Relaxed point defects in In2BeO4 (Pnma)

Each is one defect in a periodic cell, named by the atoms that it adds and removes. Nearby atoms may have rearranged, and its site needn't be the most stable one. Unless it was free, the lattice is the bulk crystal's, which may come from another functional.

O in place of one In atom (Be16In31O65, charge -5), loosely relaxed in r2SCAN:
112
Lattice="0 -6.2327 -9.625 0 6.2327 -9.625 10.5944 -6.2327 0" pbc="T T T"
In 8.346 -4.796 -17.122
In 2.376 -1.51 -16.918
In 5.352 -3.112 -16.811
O 8.878 -6.517 -15.759
O 0.556 -1.638 -15.807
O 6.328 -4.696 -15.711
O 3.599 -2.884 -15.538
O 5.862 -1.552 -15.464
O 3.635 -0.261 -15.475
O 1.276 1.433 -15.455
Be 4.318 -1.564 -14.753
In 2.931 -4.662 -14.518
In 0.078 -0.058 -14.47
In 7.697 -1.522 -14.323
Be 6.348 -4.673 -14.135
O 7.024 -6.006 -13.352
O 4.758 -4.68 -13.417
O 9.654 -7.781 -13.301
O 7.023 -3.369 -13.332
O 10.068 -4.698 -13.192
O 1.745 -3.333 -13.192
O 4.327 -1.587 -13.167
O 1.749 2.855 -13.153
O 1.739 0.18 -13.054
Be 1.011 1.584 -12.392
Be 1.06 -4.677 -12.333
In 5.279 -6.244 -12.059
In 8.276 -4.691 -12.008
In 5.315 -3.14 -12.01
In 2.348 -1.608 -12.012
In 5.399 -0.055 -12.035
Be 9.602 -1.678 -11.783
Be 9.616 -7.784 -11.7
O 8.444 -0.66 -11.414
O 8.775 -8.962 -11.074
O 0.502 4.663 -11.103
O 8.918 -6.415 -10.967
O 6.291 -4.719 -10.894
O 8.962 -3.055 -10.93
O 0.539 -1.626 -10.923
O 6.236 1.536 -10.867
O 1.15 -4.534 -10.834
O 1.019 1.574 -10.79
O 5.856 -7.776 -10.682
O 3.589 -6.51 -10.74
O 3.607 -2.896 -10.721
O 3.608 -0.245 -10.715
O 3.605 3.338 -10.72
O 5.84 -1.601 -10.635
Be 4.303 -7.799 -9.962
Be 4.312 -1.576 -9.958
In 2.866 -4.756 -9.673
In 2.928 1.551 -9.711
O 8.984 -11.131 -9.593
In 7.694 -7.813 -9.612
In 7.773 -1.502 -9.626
In 0.023 -0.014 -9.641
In 0.074 3.288 -9.611
In 10.471 -9.671 -9.538
Be 6.309 -4.691 -9.308
Be 6.26 1.541 -9.293
O 6.935 -9.57 -8.569
O 4.764 -4.696 -8.603
O 7.016 -3.37 -8.559
O 9.563 -7.774 -8.506
O 7.033 -6.016 -8.543
O 6.869 0.163 -8.539
O 4.692 1.572 -8.541
O 4.338 -7.79 -8.375
O 9.483 -1.685 -8.422
O 4.294 -1.555 -8.371
O 10.094 -4.656 -8.294
O 1.854 -3.359 -8.323
O 1.748 0.243 -8.32
O 1.766 2.89 -8.302
O 1.882 -5.938 -8.18
Be 1.014 1.568 -7.569
O 10.291 -10.432 -7.463
Be 1.188 -4.698 -7.441
In 5.302 -3.114 -7.257
In 2.357 -1.588 -7.319
In 5.304 -6.225 -7.207
In 8.261 -4.647 -7.223
In 5.265 0.011 -7.185
Be 9.502 -7.751 -6.926
Be 9.56 -1.603 -6.904
O 8.682 -8.96 -6.15
O 0.538 -1.554 -6.236
O 8.913 -6.37 -6.134
O 6.295 -4.648 -6.086
O 8.859 -2.929 -6.073
O 1 1.536 -5.976
O 3.608 -2.884 -5.904
O 5.845 -1.56 -5.858
O 3.553 -0.252 -5.902
In 10.525 -9.492 -5.12
Be 4.287 -1.585 -5.148
In 3.029 -4.683 -4.757
In 10.56 -3.176 -4.784
In 7.679 -1.562 -4.752
In 0.028 -0.056 -4.784
Be 6.375 -4.647 -4.483
O 9.707 -7.942 -3.784
O 7.002 -5.965 -3.805
O 4.798 -4.682 -3.72
O 7.015 -3.316 -3.737
O 4.296 -1.574 -3.564
O 1.781 0.247 -3.529
O 10.069 -4.727 -3.4
In 2.308 -1.588 -2.451
In 5.36 -3.112 -2.404
In 8.394 -4.809 -1.99

O in place of one In atom (Be16In31O65, charge -2, atomic moments summing to 0.9 μB), loosely relaxed in r2SCAN:
112
Lattice="0 -6.2327 -9.625 0 6.2327 -9.625 10.5944 -6.2327 0" pbc="T T T"
In 2.351 -1.503 -16.911
In 8.265 -4.698 -16.814
In 5.311 -3.122 -16.848
O 0.526 -1.564 -15.8
O 8.843 -6.491 -15.713
O 6.308 -4.685 -15.693
O 3.591 -2.881 -15.541
O 5.858 -1.567 -15.483
O 3.606 -0.254 -15.474
O 1.003 1.539 -15.543
Be 4.298 -1.572 -14.752
In 2.939 -4.667 -14.519
In 0.006 -3.112 -14.443
In 7.667 -1.56 -14.383
In 0.001 -0.012 -14.422
Be 6.316 -4.676 -14.105
O 4.753 -4.679 -13.398
O 9.595 -7.793 -13.268
O 7.017 -5.996 -13.334
O 7.018 -3.358 -13.334
O 1.744 -3.321 -13.192
O 4.324 -1.573 -13.166
O 10.05 -4.673 -13.068
O 1.721 0.208 -13.092
O 1.75 2.853 -13.139
Be 1.055 -4.649 -12.364
Be 1.02 1.563 -12.339
In 5.291 -6.238 -12.033
In 8.242 -4.663 -11.952
In 5.301 -3.13 -12.008
In 2.354 -1.591 -12.041
In 5.32 -0.014 -12.022
Be 9.596 -7.772 -11.679
Be 9.688 -1.678 -11.721
O 8.772 -0.309 -11.121
O 0.535 4.579 -11.108
O 8.842 -9.059 -10.957
O 0.535 -1.569 -10.953
O 8.872 -6.446 -10.932
O 6.295 -4.694 -10.872
O 8.847 -2.885 -10.932
O 6.324 1.563 -10.892
O 1.136 -4.523 -10.85
O 1.005 1.574 -10.754
O 5.859 -7.808 -10.685
O 3.594 -6.503 -10.73
O 3.608 -2.879 -10.707
O 5.891 -1.56 -10.655
O 3.6 -0.238 -10.708
O 3.58 3.337 -10.708
Be 4.298 -7.803 -9.956
Be 4.308 -1.57 -9.95
In 2.852 -4.751 -9.654
In 2.92 1.555 -9.678
In 10.553 -9.513 -9.634
In 7.675 -7.793 -9.561
In 0.001 0.009 -9.617
In 0.057 3.288 -9.569
In 7.677 -1.632 -9.489
Be 6.283 -4.707 -9.286
Be 6.324 1.55 -9.302
O 4.74 -4.697 -8.594
O 7.015 0.223 -8.55
O 4.755 1.552 -8.59
O 7.023 -9.597 -8.541
O 9.589 -7.792 -8.478
O 7.013 -6.021 -8.525
O 6.986 -3.408 -8.508
O 4.331 -7.806 -8.375
O 9.451 -1.687 -8.408
O 4.318 -1.56 -8.37
O 10.062 -4.647 -8.274
O 1.727 -3.326 -8.313
O 1.734 0.246 -8.304
O 1.755 2.89 -8.283
O 1.913 -5.915 -8.151
O 10.076 -10.832 -8.108
Be 1.001 -4.749 -7.552
Be 1.007 1.574 -7.555
In 2.347 -1.58 -7.305
In 5.271 -6.238 -7.217
In 8.244 -4.673 -7.176
In 5.258 -3.143 -7.221
In 5.303 -0.004 -7.225
Be 9.576 -7.799 -6.898
Be 9.543 -1.572 -6.89
O 0.544 -1.552 -6.171
O 8.846 -9.09 -6.104
O 8.875 -6.455 -6.125
O 6.277 -4.684 -6.069
O 8.842 -2.918 -6.057
O 0.989 1.557 -5.972
O 3.566 -2.887 -5.9
O 5.836 -1.568 -5.867
O 3.572 -0.24 -5.922
Be 4.269 -1.562 -5.151
In 2.922 -4.697 -4.862
In 0.009 -3.129 -4.829
In 7.654 -1.543 -4.757
In 0.003 0 -4.809
Be 6.287 -4.678 -4.493
O 4.743 -4.689 -3.754
O 9.592 -7.808 -3.684
O 7.03 -5.974 -3.729
O 6.973 -3.328 -3.741
O 4.285 -1.559 -3.566
O 1.742 0.261 -3.533
O 10.051 -4.668 -3.446
In 8.213 -4.538 -2.415
In 5.256 -3.124 -2.408
In 2.333 -1.54 -2.444
O 9.588 -5.695 -0.697

O in place of one In atom (Be16In31O65, charge -4, atomic moments summing to 0.9 μB), loosely relaxed in r2SCAN:
112
Lattice="0 -6.2327 -9.625 0 6.2327 -9.625 10.5944 -6.2327 0" pbc="T T T"
In 8.296 -4.782 -16.973
In 2.369 -1.509 -16.926
In 5.349 -3.119 -16.834
O 0.552 -1.6 -15.804
O 8.866 -6.513 -15.736
O 6.328 -4.691 -15.698
O 3.604 -2.886 -15.548
O 5.869 -1.561 -15.481
O 3.627 -0.26 -15.478
O 1.149 1.517 -15.494
Be 4.312 -1.574 -14.76
In 2.944 -4.666 -14.522
In 0.047 -0.024 -14.464
In 7.695 -1.552 -14.363
Be 6.347 -4.679 -14.119
O 4.765 -4.687 -13.41
O 9.639 -7.771 -13.29
O 7.034 -6.009 -13.341
O 7.029 -3.367 -13.331
O 1.759 -3.333 -13.199
O 4.325 -1.591 -13.175
O 10.073 -4.698 -13.122
O 1.743 0.191 -13.081
O 1.755 2.855 -13.132
Be 1.065 -4.683 -12.357
Be 1.026 1.558 -12.358
In 5.298 -6.246 -12.047
In 8.273 -4.674 -11.972
In 5.318 -3.14 -12.009
In 2.355 -1.608 -12.027
In 5.35 -0.047 -12.035
Be 9.618 -7.763 -11.693
Be 9.638 -1.605 -11.729
O 8.55 -0.525 -11.283
O 0.527 4.651 -11.085
O 8.804 -8.971 -11.039
O 8.916 -6.414 -10.944
O 6.302 -4.711 -10.885
O 1.173 -4.561 -10.859
O 8.934 -2.987 -10.932
O 0.544 -1.618 -10.94
O 6.207 1.539 -10.875
O 1.023 1.559 -10.768
O 5.866 -7.798 -10.683
O 3.608 -6.504 -10.733
O 3.616 -2.892 -10.719
O 3.596 -0.25 -10.712
O 3.591 3.344 -10.71
O 5.858 -1.588 -10.646
Be 4.31 -7.799 -9.961
Be 4.314 -1.58 -9.954
O 8.924 -11.258 -9.835
In 10.472 -9.68 -9.655
In 2.876 -4.744 -9.665
In 2.931 1.552 -9.694
In 7.698 -7.798 -9.594
In 7.76 -1.51 -9.596
In 0.029 -0.032 -9.616
In 0.062 3.28 -9.6
Be 6.313 -4.687 -9.3
Be 6.292 1.525 -9.3
O 7.003 -9.604 -8.559
O 4.77 -4.689 -8.599
O 9.578 -7.805 -8.499
O 7.031 -6.015 -8.538
O 7.023 -3.373 -8.548
O 6.905 0.174 -8.501
O 4.716 1.566 -8.549
O 4.348 -7.799 -8.376
O 9.486 -1.678 -8.413
O 4.307 -1.559 -8.369
O 10.09 -4.661 -8.288
O 1.82 -3.342 -8.342
O 1.752 0.242 -8.304
O 1.765 2.889 -8.297
O 1.919 -5.918 -8.158
O 10.215 -10.569 -7.772
Be 1.02 1.571 -7.566
Be 1.126 -4.687 -7.5
In 2.357 -1.599 -7.319
In 5.295 -6.225 -7.215
In 8.264 -4.661 -7.209
In 5.309 -3.117 -7.247
In 5.268 0.001 -7.183
Be 9.555 -7.821 -6.92
Be 9.56 -1.595 -6.899
O 0.55 -1.568 -6.207
O 8.789 -9.06 -6.104
O 8.895 -6.431 -6.144
O 6.301 -4.663 -6.079
O 8.86 -2.928 -6.063
O 1.004 1.55 -5.979
O 3.602 -2.894 -5.905
O 3.562 -0.26 -5.902
O 5.849 -1.572 -5.84
Be 4.282 -1.589 -5.142
In 10.591 -9.405 -4.912
In 2.983 -4.693 -4.816
In 10.59 -3.139 -4.796
In 0.014 -0.021 -4.815
In 7.678 -1.576 -4.737
Be 6.34 -4.674 -4.487
O 7.005 -5.992 -3.78
O 4.775 -4.689 -3.751
O 9.665 -7.857 -3.729
O 7.027 -3.361 -3.705
O 4.294 -1.575 -3.559
O 1.769 0.244 -3.548
O 10.068 -4.695 -3.436
In 5.306 -3.126 -2.406
In 2.321 -1.556 -2.434
In 8.277 -4.715 -2.218

Be in place of one O atom (Be17In32O63, charge +2), relaxed in r2SCAN:
112
Lattice="0 -6.2327 -9.625 0 6.2327 -9.625 10.5944 -6.2327 0" pbc="T T T"
In 0.206 -0.122 -19.116
In 2.216 -1.464 -17.327
In 8.182 -4.629 -16.864
In 5.249 -3.113 -16.904
O 8.791 -6.514 -15.865
O 6.296 -4.647 -15.736
O 3.583 -2.867 -15.582
O 0.97 1.599 -15.583
O 5.827 -1.534 -15.521
O 3.468 -0.199 -15.454
O 1.081 -1.43 -15.372
Be 4.356 -1.663 -14.806
Be 2.22 -0.667 -14.666
In 10.359 -6.171 -14.518
In 2.94 -4.638 -14.531
In 0.037 -3.079 -14.443
In 7.661 -1.546 -14.417
Be 6.317 -4.655 -14.154
O 7.038 -5.975 -13.379
O 4.763 -4.658 -13.423
O 7.037 -3.341 -13.388
O 9.549 -7.774 -13.334
O 1.788 0.108 -13.338
O 4.266 -1.579 -13.229
O 10.063 -4.69 -13.087
O 1.75 -3.389 -13.1
O 1.728 2.851 -13.128
Be 1.025 -4.721 -12.374
Be 1.012 1.536 -12.412
In 5.29 -6.212 -12.07
In 5.326 -3.103 -12.073
In 5.266 0.009 -12.095
In 8.211 -4.671 -11.985
In 2.366 -1.636 -12.015
Be 9.54 -7.788 -11.745
Be 9.615 -1.502 -11.711
O 8.832 -9.114 -10.992
O 8.861 -6.472 -10.968
O 8.854 -2.87 -11
O 0.521 -1.589 -11.031
O 0.554 4.62 -11.028
O 6.281 -4.661 -10.899
O 8.972 -0.205 -10.894
O 1.009 1.478 -10.852
O 6.288 1.542 -10.926
O 1.03 -4.728 -10.759
O 3.555 -0.242 -10.768
O 5.841 -7.761 -10.704
O 3.57 -6.433 -10.723
O 3.615 -2.867 -10.724
O 5.842 -1.53 -10.726
O 3.573 3.382 -10.736
Be 4.307 -7.76 -9.988
Be 4.319 -1.527 -9.979
In 10.535 -9.416 -9.728
In 2.973 -4.611 -9.745
In 10.55 -3.188 -9.711
In 7.66 -1.519 -9.669
In 2.925 1.554 -9.734
In 7.65 -7.777 -9.598
In 10.589 -6.28 -9.646
Be 6.291 1.559 -9.351
Be 6.322 -4.664 -9.322
O 6.997 -9.568 -8.581
O 7.01 -5.984 -8.559
O 4.715 -4.668 -8.562
O 7.027 -3.336 -8.568
O 7.02 0.251 -8.576
O 4.738 1.559 -8.641
O 9.602 -7.852 -8.511
O 9.528 -1.632 -8.502
O 4.308 -7.745 -8.399
O 4.308 -1.532 -8.406
O 1.709 0.224 -8.35
O 1.688 2.818 -8.386
O 10.026 -4.708 -8.31
O 1.722 -3.394 -8.328
O 10.09 -10.924 -8.244
Be 0.993 1.547 -7.583
Be 0.801 -4.291 -7.433
In 5.328 -3.076 -7.266
In 2.375 -1.501 -7.312
In 5.302 0.028 -7.255
In 5.297 -6.221 -7.233
In 8.227 -4.698 -7.201
Be 9.133 -1.608 -7.04
Be 9.586 -7.809 -6.925
O 8.869 -6.486 -6.169
O 0.557 -1.576 -6.2
O 8.885 -9.132 -6.145
O 6.283 -4.662 -6.095
O 8.894 -2.872 -6.146
O 3.583 -2.785 -5.978
O 0.978 1.594 -5.998
O 5.856 -1.531 -5.885
O 3.586 -0.187 -5.938
Be 4.299 -1.484 -5.171
In 2.982 -4.435 -4.893
In 0.001 0.029 -4.861
In 10.566 -9.291 -4.764
In 7.601 -1.591 -4.71
Be 6.322 -4.668 -4.51
O 7.012 -6.001 -3.75
O 4.747 -4.642 -3.798
O 9.588 -7.738 -3.676
O 7.024 -3.375 -3.734
O 4.301 -1.553 -3.587
O 10.061 -4.656 -3.475
O 1.726 0.219 -3.537
In 2.375 -1.538 -2.471
In 8.246 -4.723 -2.364
In 5.313 -3.108 -2.408

Be in place of one O atom (Be17In32O63, charge +4), loosely relaxed in r2SCAN:
112
Lattice="0 -6.2327 -9.625 0 6.2327 -9.625 10.5944 -6.2327 0" pbc="T T T"
In 5.345 -3.115 -16.916
In 2.42 -1.744 -16.761
In 8.172 -4.694 -16.745
O 8.884 -6.467 -15.764
O 0.59 -1.522 -15.821
O 6.245 -4.671 -15.69
O 0.942 1.601 -15.626
O 3.635 -2.907 -15.458
O 5.794 -1.534 -15.493
Be 4.552 -1.958 -14.613
In 10.573 -6.23 -14.439
In 2.923 -4.705 -14.41
In 10.571 -3.106 -14.379
In 7.678 -1.547 -14.408
Be 6.304 -4.68 -14.1
O 7.018 -6.008 -13.358
O 7.015 -3.338 -13.37
O 9.615 -7.791 -13.305
O 4.749 -4.674 -13.338
O 4.338 -1.561 -13.174
O 10.052 -4.692 -13.067
O 1.725 -3.37 -13.097
O 1.716 0.217 -13.13
O 1.71 2.87 -13.084
Be 0.999 -4.708 -12.372
Be 0.964 1.546 -12.319
In 2.379 -1.56 -12.096
In 5.342 -6.248 -11.991
In 8.24 -4.695 -11.979
In 5.369 -3.113 -11.984
In 5.369 -0.02 -11.997
Be 9.57 -7.777 -11.726
Be 9.534 -1.6 -11.727
O 8.85 -9.113 -10.99
O 0.567 -1.57 -10.992
O 8.781 -0.271 -11.006
O 0.531 4.685 -10.972
O 8.879 -6.482 -10.933
O 6.325 -4.687 -10.876
O 8.867 -2.9 -10.939
O 6.334 1.556 -10.889
O 0.994 1.546 -10.756
O 3.537 -6.49 -10.678
O 1.014 -4.73 -10.739
O 3.569 -2.827 -10.742
O 3.586 -0.225 -10.742
O 3.573 3.349 -10.727
O 5.821 -7.789 -10.613
O 5.832 -1.566 -10.615
Be 4.258 -7.82 -9.932
In 3.048 -4.626 -9.89
Be 4.27 -1.522 -9.943
In 10.548 -9.375 -9.752
In 10.418 0.013 -9.758
In 2.943 1.552 -9.701
In 7.678 -7.786 -9.57
In 7.656 -1.596 -9.558
In 0.007 -0.014 -9.613
In 0 3.106 -9.615
Be 6.347 -4.685 -9.296
Be 6.349 1.544 -9.318
O 4.76 -4.645 -8.652
O 4.769 1.556 -8.609
O 7.058 -9.596 -8.542
O 9.675 -7.872 -8.496
O 7.016 -6.017 -8.517
O 7.047 -3.366 -8.517
O 9.649 -1.514 -8.492
O 7.042 0.221 -8.53
O 9.989 -10.936 -8.344
O 4.227 -7.809 -8.33
O 10.066 -4.687 -8.251
O 4.244 -1.561 -8.343
O 1.746 0.234 -8.305
O 1.742 2.865 -8.3
O 1.851 -3.86 -8.224
Be 1.018 1.546 -7.538
Be 0.589 -4.392 -7.449
In 5.311 0.004 -7.262
In 5.254 -6.207 -7.248
In 8.245 -4.696 -7.159
In 5.328 -3.118 -7.229
In 2.403 -1.44 -7.194
Be 9.606 -7.831 -6.912
Be 2.653 -4.423 -6.95
Be 9.594 -1.549 -6.907
O 3.186 -5.892 -6.528
O 8.901 -6.512 -6.155
O 3.384 -3.233 -6.176
O 0.585 -1.616 -6.194
O 8.899 -9.152 -6.143
O 6.28 -4.689 -6.086
O 8.901 -2.87 -6.144
O 3.609 -0.243 -5.85
O 1.037 1.556 -5.948
O 5.81 -1.569 -5.85
Be 4.463 -1.296 -5.025
In 7.679 -1.571 -4.766
In 0.002 -0.007 -4.835
In 0.001 3.109 -4.811
In 2.967 -4.693 -4.574
Be 6.325 -4.682 -4.505
O 7.032 -6.004 -3.755
O 9.598 -7.791 -3.674
O 4.804 -4.693 -3.731
O 7.018 -3.349 -3.747
O 4.313 -1.562 -3.53
O 1.718 0.207 -3.485
O 10.063 -4.693 -3.446
In 8.218 -4.667 -2.419
In 5.344 -3.111 -2.369
In 2.357 -1.568 -2.435

Be in place of one O atom (Be17In32O63, charge +3, atomic moments summing to 0.6 μB), loosely relaxed in r2SCAN:
112
Lattice="0 -6.2327 -9.625 0 6.2327 -9.625 10.5944 -6.2327 0" pbc="T T T"
In 2.365 -1.775 -17.077
In 8.204 -4.658 -16.86
In 5.329 -3.1 -16.874
O 8.777 -6.517 -15.843
O 6.31 -4.653 -15.731
O 3.571 -2.87 -15.594
O 1.135 1.372 -15.579
O 5.794 -1.505 -15.506
O 0.933 -1.358 -15.487
O 3.423 -0.181 -15.474
Be 1.948 -0.195 -14.982
Be 4.276 -1.583 -14.789
In 2.938 -4.664 -14.514
In 0.047 -3.087 -14.463
In 10.209 -6.195 -14.367
In 7.653 -1.549 -14.418
Be 6.33 -4.666 -14.151
O 7.052 -5.985 -13.379
O 4.762 -4.669 -13.425
O 7.033 -3.341 -13.386
O 1.696 0.162 -13.363
O 9.512 -7.852 -13.3
O 4.281 -1.552 -13.227
O 10.032 -4.63 -13.06
O 1.747 -3.386 -13.128
O 1.711 2.885 -13.126
Be 1.018 -4.707 -12.383
Be 1.008 1.555 -12.41
In 5.295 -6.219 -12.065
In 5.304 -3.094 -12.09
In 2.358 -1.568 -12.129
In 5.309 -0.001 -12.074
In 8.182 -4.665 -11.955
Be 9.541 -7.839 -11.716
Be 9.575 -1.545 -11.736
O 8.862 -6.486 -10.977
O 8.85 -2.87 -10.982
O 0.543 -1.597 -11.044
O 0.549 4.638 -11.002
O 8.864 -9.141 -10.941
O 6.261 -4.657 -10.895
O 8.902 -0.229 -10.942
O 1.014 1.497 -10.856
O 6.308 1.552 -10.916
O 1.026 -4.727 -10.753
O 3.577 -2.836 -10.768
O 3.559 -0.223 -10.796
O 5.839 -7.751 -10.678
O 3.558 -6.429 -10.703
O 5.835 -1.548 -10.717
O 3.569 3.385 -10.735
Be 4.291 -7.758 -9.972
Be 4.288 -1.523 -10.001
In 3 -4.576 -9.781
In 0.001 -3.153 -9.676
In 10.553 -3.183 -9.699
In 0.002 -0.042 -9.681
In 2.945 1.538 -9.747
In 7.665 -7.774 -9.587
In 7.637 -1.55 -9.646
In 0.015 6.175 -9.633
Be 6.319 -4.67 -9.321
Be 6.312 1.567 -9.347
O 7.036 -9.57 -8.568
O 7.005 -5.988 -8.552
O 4.723 -4.656 -8.573
O 7.039 -3.346 -8.566
O 7.037 0.247 -8.579
O 4.754 1.593 -8.63
O 9.627 -7.848 -8.505
O 9.592 -1.594 -8.498
O 4.298 -7.754 -8.384
O 4.299 -1.527 -8.423
O 1.706 0.2 -8.366
O 1.682 2.765 -8.402
O 10.021 -4.722 -8.32
O 1.76 -3.45 -8.295
O 10.158 -10.978 -8.204
Be 0.976 1.487 -7.591
Be 0.89 -4.405 -7.408
In 5.333 -3.065 -7.278
In 2.386 -1.504 -7.318
In 5.296 0.04 -7.272
In 5.278 -6.198 -7.232
In 8.23 -4.709 -7.195
Be 9.245 -1.589 -7.012
Be 9.601 -7.823 -6.928
O 8.915 -9.168 -6.151
O 8.878 -6.511 -6.169
O 8.918 -2.875 -6.162
O 0.577 -1.609 -6.195
O 6.28 -4.647 -6.092
O 3.596 -2.759 -5.982
O 0.985 1.575 -6.01
O 5.849 -1.516 -5.904
O 3.589 -0.176 -5.945
Be 4.307 -1.461 -5.173
In 0.001 0.013 -4.851
In 10.578 -9.313 -4.784
In 3.06 -4.342 -4.805
In 7.577 -1.617 -4.737
Be 6.339 -4.673 -4.508
O 7.029 -5.997 -3.758
O 4.783 -4.645 -3.761
O 9.591 -7.766 -3.685
O 7.027 -3.374 -3.727
O 4.306 -1.558 -3.588
O 10.068 -4.662 -3.477
O 1.723 0.221 -3.526
In 2.375 -1.52 -2.451
In 8.249 -4.694 -2.384
In 5.333 -3.095 -2.38

Be in place of one In atom (Be17In31O64, charge -1), loosely relaxed in r2SCAN:
112
Lattice="0 -6.2327 -9.625 0 6.2327 -9.625 10.5944 -6.2327 0" pbc="T T T"
In 2.365 -1.53 -16.921
In 8.25 -4.697 -16.818
In 5.309 -3.128 -16.841
O 0.539 -1.547 -15.805
O 8.857 -6.458 -15.741
O 6.302 -4.688 -15.697
O 0.932 1.539 -15.608
O 3.582 -2.881 -15.545
O 5.862 -1.565 -15.481
O 3.599 -0.243 -15.508
Be 4.29 -1.566 -14.767
In 2.931 -4.674 -14.514
In 10.585 -6.232 -14.421
In 7.675 -1.563 -14.37
In 0.001 3.122 -14.417
Be 6.325 -4.683 -14.111
O 4.756 -4.688 -13.406
O 9.585 -7.794 -13.293
O 7.031 -6.002 -13.348
O 7.026 -3.357 -13.339
O 1.727 -3.331 -13.186
O 4.301 -1.572 -13.183
O 10.044 -4.666 -13.056
O 1.721 0.233 -13.117
O 1.73 2.874 -13.132
Be 1.035 -4.666 -12.362
Be 1.019 1.565 -12.347
In 2.349 -1.588 -12.077
In 5.312 -6.254 -12.048
In 5.274 -3.136 -12.028
In 5.286 -0.013 -12.035
In 8.239 -4.639 -11.944
Be 9.58 -7.792 -11.703
Be 9.674 -1.454 -11.617
O 8.855 -9.109 -10.955
O 0.531 -1.564 -10.991
O 0.566 4.729 -10.962
O 8.866 -6.462 -10.94
O 6.302 -4.681 -10.885
O 8.87 -2.827 -10.906
O 6.291 1.537 -10.88
O 1.065 -4.624 -10.833
O 0.999 1.573 -10.767
O 5.871 -7.817 -10.686
O 3.617 -6.502 -10.733
O 3.569 -2.898 -10.715
O 5.839 -1.569 -10.678
O 3.565 -0.249 -10.719
O 8.976 -0.148 -10.746
O 3.586 3.331 -10.717
Be 4.311 -7.812 -9.964
Be 4.268 -1.584 -9.959
In 10.585 -9.476 -9.687
In 2.851 -4.768 -9.687
In 2.926 1.548 -9.681
In 7.677 -7.809 -9.571
In 10.588 -6.238 -9.631
In 7.638 -1.59 -9.574
In 0.062 3.235 -9.615
Be 9.907 -0.025 -9.383
Be 6.292 -4.69 -9.301
Be 6.297 1.53 -9.296
O 4.742 -4.689 -8.597
O 4.743 1.547 -8.578
O 9.999 -11.17 -8.451
O 7.035 -9.619 -8.537
O 9.606 -7.842 -8.489
O 7.026 -6.008 -8.54
O 7.01 -3.365 -8.531
O 9.616 -1.388 -8.511
O 6.988 0.2 -8.528
O 4.343 -7.81 -8.379
O 4.28 -1.576 -8.374
O 10.047 -4.628 -8.3
O 1.632 -3.38 -8.302
O 1.706 0.225 -8.313
O 1.743 2.876 -8.298
O 1.841 -5.99 -8.241
Be 1.007 -4.808 -7.604
Be 1.005 1.565 -7.564
In 2.33 -1.603 -7.304
In 5.292 -6.237 -7.225
In 8.238 -4.68 -7.182
In 5.274 -3.141 -7.228
In 5.274 -0.013 -7.213
Be 9.59 -7.816 -6.904
Be 9.593 -1.499 -6.916
O 8.865 -2.855 -6.177
O 0.539 -1.562 -6.163
O 8.885 -9.141 -6.136
O 8.87 -6.486 -6.142
O 6.309 -4.686 -6.067
O 0.979 1.556 -5.984
O 3.552 -2.901 -5.916
O 5.827 -1.581 -5.864
O 3.553 -0.255 -5.918
Be 4.255 -1.575 -5.145
In 2.911 -4.693 -4.881
In 10.584 -3.112 -4.841
In 7.652 -1.569 -4.767
In 0 0.004 -4.814
Be 6.328 -4.683 -4.48
O 4.753 -4.692 -3.78
O 7.043 -6.007 -3.692
O 7.028 -3.365 -3.723
O 9.597 -7.748 -3.617
O 4.286 -1.572 -3.564
O 10.038 -4.664 -3.471
O 1.74 0.25 -3.535
In 5.29 -3.13 -2.422
In 2.331 -1.53 -2.422
In 8.256 -4.698 -2.315
